Relaxed structures from a DFT study of interstitial H in amorphous In-Ga-Zn oxide (In:Ga:Zn = 4:1:1)

They can include metastable forms and reference structures, such as a clean host or a free molecule. Learned potentials proposed many of the starting structures, and made any amorphous part.

A periodic cell (Ga12HIn48O102Zn12, charge +1), relaxed in r2SCAN:
175
Lattice="13.239 0 0 0 13.239 0 0 0 13.239" pbc="T T T"
O 4.306 9.746 0.229
O 6.129 7.546 0.317
O 10.678 10.951 0.311
O 11.157 5.017 0.532
O 9.192 7.32 0.576
O 1.661 1.986 0.712
In 0.623 3.943 0.826
O 3.843 13.164 0.819
In 3.955 7.639 0.896
O 11.769 8.375 0.93
O 6.853 11.452 0.873
Zn 8.63 1.919 1.074
In 5.16 4.412 1.087
O 8.937 13.214 1.138
O 0.332 6.082 1.209
Ga 11.729 6.604 1.195
In 4.799 11.439 1.278
In 13.012 0.917 1.398
In 0.137 9.543 1.532
O 6.875 2.553 1.794
O 3.549 5.704 1.918
In 7.579 6.992 1.92
O 8.818 5.141 1.994
O 4.299 2.763 2.13
O 12.539 2.844 2.204
In 10.746 11.627 2.234
In 2.819 1.041 2.264
O 1.649 8.413 2.316
Ga 7.769 12.268 2.26
O 1.176 12.982 2.428
In 10.74 4.164 2.492
O 11.583 0.151 2.725
O 6.187 5.467 2.705
O 9.411 2.535 2.858
O 4.295 8.188 2.936
Ga 5.779 1.652 2.981
O 11.385 6.133 3.005
O 12.44 10.655 3.003
O 8.97 11.149 3.075
Zn 3.017 3.788 3.21
O 1.203 4.484 3.193
In 0.982 6.55 3.199
In 7.688 3.98 3.31
O 7.436 8.52 3.322
O 4.734 10.956 3.255
O 6.811 13.218 3.519
O 4.384 0.537 3.662
In 4.451 6.227 3.855
In 10.776 1.503 4.12
O 2.214 2.1 4.109
In 2.614 9.042 4.086
In 5.629 9.165 4.249
In 0.241 12.42 4.183
In 0.172 3.05 4.309
Ga 11.214 7.147 4.492
O 12.982 7.717 4.459
Ga 5.446 12.139 4.488
O 6.6 2.459 4.554
O 11.242 3.629 4.6
In 8.556 9.773 4.574
O 10.459 8.841 4.711
O 4.006 4.374 4.759
O 2.446 6.908 4.765
O 1.284 10.455 4.822
O 12.721 1.161 4.933
O 8.228 5.113 5.017
In 12.522 9.694 5.043
Ga 3.262 0.816 5.175
O 6.684 10.806 5.161
O 9.604 0.28 5.274
O 5.478 7.282 5.344
O 3.902 9.684 5.589
O 1.777 13.03 5.614
In 7.827 1.161 5.724
Zn 5.381 3.416 5.707
O 12.135 11.654 5.659
O 4.346 12.573 5.953
Zn 2.772 3.55 6.218
In 9.893 4.581 6.184
O 10.735 6.563 6.184
Zn 2.62 11.184 6.269
O 4.052 2.025 6.404
O 0.849 3.125 6.423
In 7.041 6.242 6.394
O 9.115 10.602 6.467
Ga 2.14 6.488 6.574
O 7.942 8.142 6.605
In 10.453 12.21 6.726
In 0.536 0.967 6.849
O 8.773 2.725 6.83
O 0.412 5.886 6.928
Zn 4.562 8.382 6.956
In 9.921 8.649 7.038
O 12.101 8.972 7.081
Zn 7.2 11.073 7.144
O 6.905 13.153 7.112
O 6.033 4.396 7.173
O 3.027 5.065 7.318
Zn 12.291 7.069 7.421
O 2.687 7.95 7.521
O 11.375 3.888 7.571
Ga 13.19 4.242 7.647
In 4.912 0.559 7.69
O 11.961 0.674 7.756
O 1.573 11.258 7.942
O 8.631 5.348 7.977
O 5.691 6.972 8.028
O 5.724 9.801 7.955
In 10.403 2.136 8.127
O 9.57 0.172 8.343
O 1.97 1.071 8.35
In 7.453 3.608 8.543
In 13.045 10.353 8.475
O 11.011 11.022 8.54
In 4.591 5.269 8.654
In 7.052 8.357 8.769
O 6.202 1.776 8.983
O 9.149 8.408 9.091
O 11.533 6.85 9.207
O 7.713 11.254 9.154
O 4.2 12.59 9.16
In 7.743 0.211 9.316
O 0.449 3.949 9.38
Zn 1.898 2.613 9.534
In 9.651 6.082 9.638
In 2.437 8.056 9.563
In 5.024 10.757 9.649
In 2.018 12.559 9.582
In 11.347 12.931 9.565
O 8.912 2.516 9.654
O 0.457 8.741 9.719
O 6.106 4.517 10.045
In 9.467 10.325 10.001
O 3.469 3.626 10.066
O 3.357 6.324 10.088
O 3.287 9.758 10.24
O 13.122 11.896 10.152
O 11.374 1.644 10.509
Zn 5.184 2.718 10.459
Ga 12.242 7.95 10.523
O 6.243 8.153 10.735
O 10.644 4.526 10.784
O 1.352 1.35 10.974
Ga 9.984 2.814 11.143
In 12.718 4.711 11.079
O 10.285 12.003 11.119
O 11.175 9.308 11.202
Ga 3.115 4.975 11.33
O 8.422 6.13 11.287
O 7.617 0.188 11.409
Ga 12.892 1.535 11.634
In 6.305 6.157 11.561
O 5.647 11.211 11.55
O 2.567 12.136 11.565
Zn 5.729 13.116 11.72
O 4.697 1.442 11.778
O 12.696 6.701 11.765
O 8.427 10.013 12.048
In 12.239 11.346 12.056
O 1.518 4.884 12.229
In 2.602 10.132 12.188
In 2.817 0.794 12.403
In 6.373 9.429 12.435
O 12.67 3.131 12.48
O 4.503 5.316 12.491
O 2.526 7.991 12.609
In 8.707 12.096 12.586
H 7.178 3.766 12.749
O 12.535 0.132 12.792
O 9.192 2.984 12.774
Zn 1.114 6.808 12.781
In 9.202 5.202 13.02
In 10.055 8.979 13.019
O 0.619 10.377 12.976
O 6.967 4.647 13.1

A periodic cell (Ga12HIn48O102Zn12, charge +1), relaxed in HSE06:
175
Lattice="13.239 0 0 0 13.239 0 0 0 13.239" pbc="T T T"
O 4.312 9.783 0.215
O 6.109 7.585 0.342
O 10.709 10.935 0.319
O 11.139 5.032 0.542
O 9.13 7.355 0.551
O 1.668 1.98 0.719
In 0.647 3.92 0.807
O 6.823 11.575 0.836
O 3.77 13.122 0.819
In 3.979 7.687 0.925
O 11.777 8.347 0.909
Zn 8.655 1.939 1.072
In 5.155 4.45 1.099
O 8.959 13.229 1.105
O 0.358 6.039 1.219
Ga 11.78 6.585 1.196
In 4.8 11.449 1.283
In 13.023 0.924 1.426
In 0.114 9.544 1.529
O 6.9 2.565 1.819
O 3.59 5.742 1.909
In 7.564 7.026 1.925
O 8.839 5.19 2.033
O 4.313 2.788 2.123
O 12.568 2.864 2.2
In 10.751 11.65 2.221
Ga 7.77 12.319 2.231
In 2.826 1.051 2.26
O 1.575 8.413 2.378
In 10.759 4.18 2.504
O 1.171 13.013 2.469
O 11.561 0.176 2.708
O 6.2 5.492 2.711
O 9.437 2.563 2.85
Ga 5.791 1.678 2.994
O 11.443 6.135 3.013
O 4.254 8.216 2.964
O 12.425 10.661 2.992
O 8.963 11.174 3.027
Zn 3.027 3.787 3.23
In 0.937 6.546 3.232
O 4.79 10.972 3.245
In 7.698 4.005 3.306
O 1.22 4.504 3.253
O 7.42 8.543 3.329
O 6.827 13.236 3.523
O 4.393 0.558 3.64
In 4.448 6.242 3.854
In 10.783 1.515 4.116
O 2.227 2.101 4.111
In 2.571 9.015 4.128
In 0.251 12.416 4.203
In 0.177 3.053 4.305
In 5.612 9.179 4.253
Ga 11.202 7.153 4.494
O 12.966 7.721 4.509
In 8.561 9.813 4.528
Ga 5.482 12.15 4.482
O 6.616 2.471 4.563
O 11.249 3.627 4.595
O 10.434 8.836 4.681
O 4.026 4.392 4.76
O 2.43 6.901 4.777
O 1.255 10.451 4.836
O 12.728 1.169 4.919
O 8.215 5.101 5.039
In 12.485 9.704 5.036
Ga 3.271 0.81 5.164
O 6.69 10.796 5.165
O 9.618 0.312 5.285
O 5.479 7.289 5.336
O 3.883 9.688 5.586
O 12.105 11.663 5.629
O 1.778 13.042 5.632
In 7.841 1.18 5.723
Zn 5.384 3.418 5.714
O 4.364 12.587 5.921
Zn 2.775 3.54 6.214
In 9.882 4.584 6.193
O 10.713 6.563 6.173
Zn 2.59 11.184 6.274
O 4.054 2.013 6.406
O 0.843 3.135 6.416
In 7.027 6.239 6.397
O 9.131 10.597 6.428
Ga 2.139 6.473 6.582
O 7.924 8.117 6.652
In 10.447 12.216 6.725
In 0.517 0.99 6.837
O 8.775 2.729 6.833
O 0.413 5.899 6.974
Zn 4.568 8.383 6.954
In 9.887 8.651 7.033
O 12.053 8.986 7.073
Zn 7.219 11.057 7.145
O 6.917 13.158 7.079
O 6.041 4.393 7.183
O 3.038 5.055 7.313
Zn 12.268 7.081 7.41
O 11.374 3.878 7.55
O 2.696 7.932 7.519
Ga 13.184 4.243 7.645
In 4.942 0.541 7.661
O 11.957 0.691 7.762
O 8.636 5.331 7.993
O 5.684 6.961 8.028
O 5.727 9.791 7.992
O 1.545 11.23 7.958
In 10.398 2.143 8.12
O 9.579 0.186 8.338
O 1.895 1.07 8.367
In 7.453 3.601 8.546
In 13.018 10.344 8.481
O 11.016 11.047 8.535
In 4.591 5.266 8.653
In 7.047 8.337 8.777
O 6.216 1.741 8.972
O 9.134 8.436 9.089
O 7.777 11.269 9.117
O 4.144 12.566 9.072
O 11.502 6.867 9.201
In 7.756 0.189 9.298
O 0.443 3.944 9.373
In 2.404 8.024 9.54
O 8.93 2.538 9.644
Zn 1.88 2.604 9.556
In 9.664 6.042 9.641
In 4.921 10.751 9.621
In 1.975 12.565 9.56
In 11.341 12.94 9.566
O 0.437 8.722 9.688
O 6.097 4.492 10.029
In 9.479 10.325 9.998
O 3.473 3.599 10.064
O 3.324 6.302 10.078
O 13.1 11.898 10.162
O 3.278 9.679 10.272
Zn 5.175 2.67 10.447
Ga 12.234 7.935 10.52
O 11.364 1.621 10.551
O 10.693 4.508 10.742
O 6.284 8.074 10.743
O 1.345 1.341 11.006
Ga 9.989 2.834 11.141
In 12.743 4.7 11.072
O 10.3 11.986 11.123
O 11.168 9.284 11.209
Ga 3.136 4.948 11.323
O 8.44 6.055 11.284
O 7.634 0.167 11.379
In 6.329 6.098 11.544
O 5.667 11.165 11.472
O 2.574 12.105 11.513
Ga 12.884 1.529 11.661
O 12.757 6.684 11.728
Zn 5.764 13.068 11.723
O 4.691 1.37 11.756
O 8.423 10.026 12.069
In 12.246 11.363 12.068
O 1.551 4.859 12.237
In 2.591 10.122 12.196
In 2.816 0.748 12.388
In 6.369 9.401 12.382
O 12.684 3.142 12.477
O 4.54 5.266 12.462
In 8.716 12.102 12.57
O 2.521 8.011 12.697
O 12.551 0.133 12.828
O 9.182 3.02 12.763
H 7.214 3.782 12.82
Zn 1.15 6.773 12.791
In 10.057 8.985 13.022
O 0.618 10.389 12.99
O 6.976 4.663 13.143
In 9.191 5.23 13.065

A periodic cell (Ga12HIn48O102Zn12, charge -1), relaxed in r2SCAN:
175
Lattice="13.239 0 0 0 13.239 0 0 0 13.239" pbc="T T T"
O 6.946 5.542 0.229
O 10.735 10.95 0.346
O 11.112 5.034 0.466
O 8.99 7.432 0.505
O 5.845 8.249 0.633
O 1.719 1.953 0.719
O 6.699 11.813 0.715
In 0.732 3.876 0.792
O 3.437 10.03 0.754
O 3.952 13.227 0.817
Zn 8.602 1.982 1.037
Ga 11.909 6.529 1.042
O 11.797 8.315 0.991
O 9.034 0.023 1.113
In 5.281 4.492 1.092
O 0.467 5.997 1.125
In 3.741 7.921 1.063
In 13.089 0.89 1.379
In 4.735 11.413 1.397
In 0.189 9.525 1.531
O 6.873 2.766 1.668
O 3.658 5.849 1.816
In 7.328 7.137 1.786
O 4.311 2.811 2.097
O 8.977 5.236 2.113
Ga 7.73 12.385 2.145
O 12.56 2.818 2.166
In 2.891 1.018 2.281
O 1.602 8.294 2.349
In 10.71 11.608 2.292
O 1.241 12.935 2.4
In 10.788 4.172 2.46
O 11.646 0.104 2.677
O 6.181 5.575 2.85
Ga 5.802 1.782 2.884
O 9.395 2.528 2.859
O 11.697 6.096 2.974
O 12.432 10.618 2.973
O 8.849 11.137 2.957
O 1.262 4.446 3.125
O 4.179 8.28 3.113
Zn 3.063 3.743 3.244
In 0.86 6.476 3.227
In 7.711 4.151 3.295
O 6.955 0.241 3.362
O 7.347 8.515 3.395
O 5.091 11.134 3.357
O 4.469 0.624 3.735
In 4.411 6.253 3.876
In 10.821 1.497 4.021
O 2.215 2.065 4.084
In 0.237 12.389 4.13
In 2.485 8.926 4.242
In 0.202 3.047 4.263
O 6.581 2.696 4.395
Ga 11.242 7.134 4.429
In 5.561 9.248 4.351
O 11.281 3.639 4.549
O 12.994 7.758 4.52
In 8.51 9.79 4.546
O 10.418 8.81 4.66
Ga 5.632 12.355 4.693
O 12.715 1.162 4.849
O 3.957 4.389 4.797
O 2.371 6.823 4.814
O 1.233 10.444 4.834
O 8.296 5.167 5.043
In 12.467 9.706 5.058
O 9.66 0.272 5.195
Ga 3.24 0.758 5.209
In 7.924 1.335 5.309
O 6.718 10.778 5.29
O 5.414 7.288 5.413
O 12.018 11.664 5.537
O 1.683 13.036 5.581
Zn 5.308 3.307 5.696
O 3.828 9.622 5.69
O 4.156 12.447 5.967
O 6.503 0.162 6.071
O 10.781 6.55 6.136
Zn 2.749 3.479 6.249
In 9.938 4.563 6.161
In 7.009 6.227 6.343
Zn 2.601 11.193 6.299
O 0.816 3.107 6.37
O 3.999 1.964 6.451
O 9.091 10.549 6.511
Ga 2.15 6.427 6.643
O 8.8 2.685 6.74
O 7.915 8.105 6.657
In 10.389 12.193 6.708
In 0.404 0.952 6.765
O 0.401 5.836 6.873
In 9.907 8.553 6.986
O 6.039 4.367 7.079
Zn 4.576 8.339 7.057
O 12.083 8.934 7.088
Zn 7.122 10.959 7.184
O 2.99 4.978 7.373
Zn 12.327 7.047 7.416
O 11.392 3.782 7.521
In 5.074 0.375 7.63
Ga 13.187 4.208 7.627
O 11.811 0.575 7.654
O 2.72 7.836 7.654
O 8.71 5.262 7.936
O 1.475 11.245 7.905
In 10.341 2.066 8.084
O 5.75 6.87 8.076
O 5.762 9.662 8.116
O 9.448 0.064 8.38
O 1.614 1.078 8.373
In 7.479 3.58 8.421
In 13.058 10.256 8.515
O 11.039 10.96 8.531
In 4.625 5.168 8.611
O 6.555 12.192 8.591
O 6.247 1.797 8.826
In 7.141 8.226 8.822
O 9.304 8.111 9.058
O 3.912 12.669 9.051
O 11.742 6.695 9.247
O 0.514 3.981 9.341
H 8.051 10.422 9.34
In 7.736 0.428 9.508
Zn 1.896 2.593 9.483
In 1.885 12.588 9.546
In 11.317 12.88 9.527
In 9.778 5.975 9.584
In 4.967 10.975 9.586
O 8.899 2.447 9.658
In 2.569 7.983 9.733
O 0.541 8.693 9.79
O 6.161 4.372 9.943
O 3.532 3.484 9.955
In 9.659 10.085 10.028
O 3.5 6.212 10.147
O 13.098 11.878 10.142
O 3.32 9.792 10.222
Zn 5.24 2.586 10.435
O 11.376 1.564 10.514
O 10.81 4.373 10.549
Ga 12.343 7.854 10.565
O 6.442 7.901 10.805
O 1.406 1.42 11.021
In 12.79 4.689 11.049
Ga 10.013 2.833 11.14
O 10.384 11.889 11.102
O 8.521 5.795 11.196
O 11.198 9.16 11.229
Ga 3.218 4.776 11.284
O 7.702 0.092 11.52
In 6.408 5.88 11.454
Ga 12.918 1.532 11.611
O 5.528 11.052 11.607
O 2.429 12.174 11.553
O 4.845 1.232 11.702
O 12.76 6.645 11.864
O 8.522 10.031 12.116
In 2.546 10.198 12.138
In 12.291 11.38 12.07
O 1.617 4.799 12.17
Zn 5.901 12.927 12.174
O 4.705 4.755 12.327
In 6.532 9.364 12.292
In 2.927 0.779 12.359
O 2.619 7.979 12.428
O 12.701 3.126 12.473
In 8.926 12.083 12.608
Zn 1.3 6.715 12.726
O 12.557 0.139 12.783
O 9.229 3.031 12.765
O 0.543 10.255 12.912
In 10.115 8.963 13.108
In 9.061 5.236 13.154

A periodic cell (Ga12HIn48O102Zn12, charge -1), relaxed in HSE06:
175
Lattice="13.239 0 0 0 13.239 0 0 0 13.239" pbc="T T T"
O 6.965 5.537 0.233
O 10.761 10.938 0.34
O 11.109 5.034 0.487
O 9.023 7.428 0.538
O 5.871 8.24 0.61
O 1.695 1.97 0.745
O 3.502 10.04 0.72
O 6.644 11.871 0.719
In 0.712 3.875 0.783
O 3.868 13.23 0.835
Zn 8.608 1.999 1.031
O 11.811 8.299 0.96
O 9.02 0.022 1.065
In 5.288 4.515 1.096
Ga 11.892 6.519 1.093
In 3.778 7.936 1.062
O 0.451 5.982 1.151
In 13.088 0.901 1.416
In 4.709 11.46 1.419
In 0.17 9.516 1.528
O 6.873 2.779 1.679
O 3.689 5.871 1.827
In 7.339 7.154 1.775
O 4.313 2.84 2.102
O 8.986 5.208 2.12
Ga 7.726 12.411 2.116
O 12.567 2.833 2.176
In 2.872 1.06 2.291
In 10.722 11.613 2.27
O 1.574 8.315 2.381
In 10.785 4.159 2.475
O 1.228 12.974 2.452
O 11.62 0.115 2.673
O 6.202 5.602 2.842
Ga 5.798 1.801 2.889
O 9.407 2.516 2.86
O 8.859 11.176 2.937
O 11.666 6.097 2.991
O 12.425 10.616 2.964
O 4.171 8.295 3.111
O 1.25 4.472 3.186
In 0.858 6.491 3.244
O 6.949 0.251 3.347
Zn 3.057 3.771 3.252
In 7.705 4.163 3.296
O 7.35 8.545 3.376
O 5.085 11.146 3.357
O 4.459 0.641 3.72
In 4.425 6.27 3.867
In 10.82 1.493 4.033
O 2.219 2.088 4.103
In 2.486 8.932 4.249
In 0.241 12.389 4.161
In 0.193 3.052 4.273
In 5.564 9.259 4.332
O 6.589 2.704 4.395
Ga 11.22 7.139 4.434
O 12.969 7.754 4.526
In 8.516 9.825 4.508
O 11.273 3.628 4.552
O 10.398 8.811 4.651
Ga 5.629 12.364 4.682
O 3.979 4.414 4.789
O 2.369 6.842 4.819
O 1.222 10.44 4.84
O 12.715 1.169 4.853
In 12.455 9.704 5.046
O 8.281 5.154 5.06
O 9.663 0.301 5.23
Ga 3.241 0.765 5.207
In 7.918 1.338 5.303
O 6.724 10.778 5.27
O 5.43 7.298 5.393
O 12.001 11.655 5.521
O 1.677 13.056 5.605
Zn 5.311 3.317 5.7
O 3.837 9.627 5.675
O 4.152 12.456 5.948
O 6.49 0.178 6.048
O 10.758 6.546 6.131
Zn 2.751 3.48 6.236
In 9.922 4.561 6.173
In 6.993 6.219 6.343
Zn 2.599 11.196 6.3
O 4.002 1.963 6.45
O 0.812 3.11 6.378
O 9.095 10.541 6.489
Ga 2.153 6.419 6.64
O 8.784 2.681 6.736
O 7.904 8.075 6.684
In 10.389 12.183 6.708
In 0.4 0.975 6.777
O 0.407 5.84 6.906
Zn 4.588 8.338 7.038
In 9.882 8.549 6.973
O 6.042 4.365 7.094
O 12.055 8.942 7.074
Zn 7.118 10.93 7.172
O 3.01 4.978 7.359
Zn 12.31 7.051 7.396
O 11.386 3.761 7.501
In 5.082 0.362 7.616
Ga 13.174 4.206 7.631
O 2.73 7.833 7.634
O 11.81 0.581 7.658
O 1.474 11.206 7.915
In 10.323 2.052 8.05
O 8.715 5.238 7.958
O 5.737 6.86 8.07
O 5.78 9.646 8.132
O 9.46 0.053 8.378
O 1.575 1.063 8.409
In 7.473 3.573 8.431
In 13.044 10.25 8.505
O 11.05 10.97 8.527
In 4.619 5.171 8.624
O 6.553 12.189 8.561
O 6.251 1.779 8.828
In 7.138 8.195 8.822
O 9.289 8.116 9.047
O 3.905 12.624 8.996
O 11.71 6.704 9.224
O 0.501 3.967 9.34
H 8.08 10.466 9.383
In 7.74 0.406 9.479
Zn 1.886 2.584 9.518
In 1.888 12.56 9.527
In 11.326 12.884 9.528
O 8.912 2.436 9.636
In 9.776 5.968 9.588
In 4.966 10.96 9.573
In 2.555 7.989 9.688
O 0.528 8.683 9.758
O 6.156 4.372 9.944
O 3.529 3.486 9.977
In 9.683 10.074 10.02
O 3.449 6.212 10.132
O 13.097 11.878 10.144
O 3.347 9.746 10.251
Zn 5.225 2.561 10.429
O 10.819 4.364 10.531
Ga 12.339 7.834 10.542
O 11.376 1.538 10.551
O 6.473 7.87 10.806
In 12.791 4.675 11.041
O 1.408 1.422 11.064
Ga 10.017 2.83 11.122
O 10.424 11.867 11.104
O 8.546 5.788 11.213
O 11.176 9.112 11.217
Ga 3.227 4.788 11.297
O 7.732 0.067 11.479
In 6.441 5.859 11.462
O 2.443 12.146 11.519
Ga 12.918 1.53 11.64
O 5.584 11.036 11.555
O 4.837 1.192 11.696
O 12.803 6.622 11.81
In 2.548 10.178 12.146
In 12.321 11.409 12.083
O 1.636 4.785 12.195
O 8.524 10.034 12.157
Zn 5.94 12.909 12.158
O 4.718 4.79 12.333
In 6.539 9.352 12.266
In 2.923 0.743 12.353
O 12.699 3.137 12.468
O 2.604 7.983 12.504
In 8.956 12.08 12.577
O 9.23 3.037 12.745
Zn 1.297 6.694 12.743
O 12.581 0.144 12.822
O 0.555 10.281 12.935
In 10.123 8.957 13.1
In 9.072 5.229 13.169

A periodic cell (Ga12HIn48O102Zn12, charge -1), relaxed in r2SCAN:
175
Lattice="13.239 0 0 0 13.239 0 0 0 13.239" pbc="T T T"
O 7.092 5.438 0.027
Ga 11.766 6.519 0.226
O 5.584 7.709 0.307
O 10.594 10.931 0.286
O 11.189 4.819 0.614
O 1.642 1.966 0.685
O 8.163 8.542 0.666
O 3.457 9.93 0.709
In 0.516 3.868 0.81
O 3.889 13.216 0.801
O 11.642 8.223 0.916
O 6.762 11.486 0.875
O 0.31 5.994 1.006
In 3.614 7.817 1.047
O 8.881 0.001 1.137
Zn 8.612 1.947 1.076
In 5.336 4.414 1.096
In 4.703 11.4 1.281
In 13.012 0.834 1.373
In 0.03 9.374 1.479
O 6.888 2.729 1.763
In 7.279 7.07 1.79
O 3.603 5.687 1.877
O 4.33 2.766 2.108
O 8.922 5.422 2.082
In 2.848 1.067 2.245
O 12.509 2.723 2.229
In 10.698 11.508 2.246
Ga 7.724 12.253 2.244
O 1.544 8.211 2.274
O 1.216 12.972 2.4
In 10.817 4.301 2.6
O 11.559 0.054 2.678
O 9.429 2.649 2.808
O 6.175 5.487 2.808
Ga 5.8 1.742 2.964
O 12.419 10.566 2.952
Zn 3.031 3.872 3.076
O 1.176 4.429 3.066
In 0.652 6.445 3.134
O 4.122 8.204 3.085
O 8.905 11.143 3.117
In 7.774 4.116 3.316
O 11.749 6.023 3.253
O 4.842 10.999 3.281
O 6.869 0.059 3.524
O 7.238 8.424 3.477
O 4.434 0.57 3.656
In 4.378 6.23 3.883
In 10.801 1.503 4.016
O 2.251 2.112 4.089
In 0.248 12.379 4.116
In 2.387 8.848 4.199
In 0.207 2.991 4.258
In 5.481 9.196 4.357
O 6.647 2.543 4.508
Ga 5.51 12.197 4.496
Ga 11.281 7.148 4.571
O 13.038 7.824 4.564
In 8.46 9.692 4.57
O 11.258 3.565 4.651
O 3.983 4.336 4.718
O 10.417 8.803 4.717
O 2.321 6.769 4.812
O 1.234 10.451 4.791
O 12.744 1.108 4.868
O 8.281 5.151 5.064
In 12.451 9.734 5.074
O 9.631 0.337 5.242
Ga 3.291 0.808 5.153
O 6.644 10.809 5.244
O 5.36 7.244 5.442
O 1.803 12.999 5.542
O 12.076 11.691 5.574
In 7.838 1.199 5.665
Zn 5.378 3.409 5.677
O 3.753 9.592 5.666
O 4.354 12.567 5.944
Zn 2.777 3.527 6.139
Zn 2.615 11.168 6.226
In 9.909 4.603 6.258
O 10.76 6.588 6.264
O 4.077 2.008 6.395
O 0.862 3.076 6.376
In 7.01 6.245 6.378
O 9.104 10.57 6.449
O 7.92 8.121 6.636
Ga 2.138 6.437 6.654
In 10.409 12.203 6.678
In 0.554 0.902 6.784
O 8.774 2.727 6.839
O 0.394 5.862 6.97
In 9.91 8.618 7.03
O 6.919 13.186 7.037
O 6.069 4.365 7.142
Zn 4.516 8.339 7.074
O 12.099 8.956 7.128
Zn 7.175 11.075 7.166
O 3.024 4.98 7.341
Zn 12.303 7.06 7.522
O 11.395 3.846 7.588
Ga 13.2 4.185 7.589
In 4.941 0.529 7.69
O 11.988 0.682 7.71
O 2.722 7.789 7.746
O 1.526 11.245 7.873
O 8.706 5.337 8.022
In 10.402 2.1 8.098
O 5.728 6.898 8.088
O 5.72 9.715 8.051
O 9.589 0.136 8.319
O 2 0.968 8.287
In 7.503 3.621 8.543
In 13.084 10.26 8.542
O 11.046 11.034 8.491
In 4.636 5.166 8.629
In 7.09 8.276 8.804
O 6.231 1.764 8.958
O 9.188 8.45 9.088
O 7.645 11.318 9.125
O 4.267 12.492 9.141
In 7.76 0.257 9.322
O 0.509 3.882 9.303
O 11.55 6.78 9.302
Zn 1.939 2.52 9.434
In 2.088 12.462 9.522
In 11.445 12.918 9.496
O 8.908 2.422 9.656
O 0.509 8.61 9.749
In 9.639 6.131 9.809
In 2.545 7.931 9.844
In 5.091 10.687 9.774
O 3.536 3.495 9.922
In 9.482 10.409 9.911
O 6.159 4.461 10.051
O 13.172 11.832 10.133
O 3.23 9.81 10.219
O 3.672 6.229 10.275
O 11.413 1.624 10.461
Zn 5.292 2.675 10.519
Ga 12.243 7.934 10.576
O 10.643 4.451 10.737
H 8.121 6.066 10.723
O 6.388 8.1 10.815
O 1.379 1.373 10.944
In 12.732 4.609 10.95
Ga 10 2.758 11.127
O 10.351 12.08 11.06
O 11.253 9.366 11.164
Ga 3.176 4.715 11.281
O 7.59 0.095 11.413
O 2.533 12.173 11.537
Ga 12.921 1.486 11.601
In 6.006 6.17 11.598
O 4.741 1.307 11.706
O 12.787 6.613 11.772
O 8.507 10.154 11.797
O 5.495 10.998 11.793
Zn 5.751 12.948 11.86
In 12.179 11.29 12.023
O 1.546 4.742 12.081
In 2.472 10.195 12.166
O 2.518 7.956 12.314
In 2.844 0.81 12.377
O 12.645 3.09 12.414
O 4.61 4.732 12.414
O 10.117 6.811 12.367
In 6.668 9.342 12.587
In 8.826 12.118 12.571
O 9.163 2.945 12.735
Zn 1.331 6.608 12.72
O 12.548 0.088 12.752
In 9.948 8.882 12.94
O 0.496 10.284 12.951
In 9.158 5.059 13.159
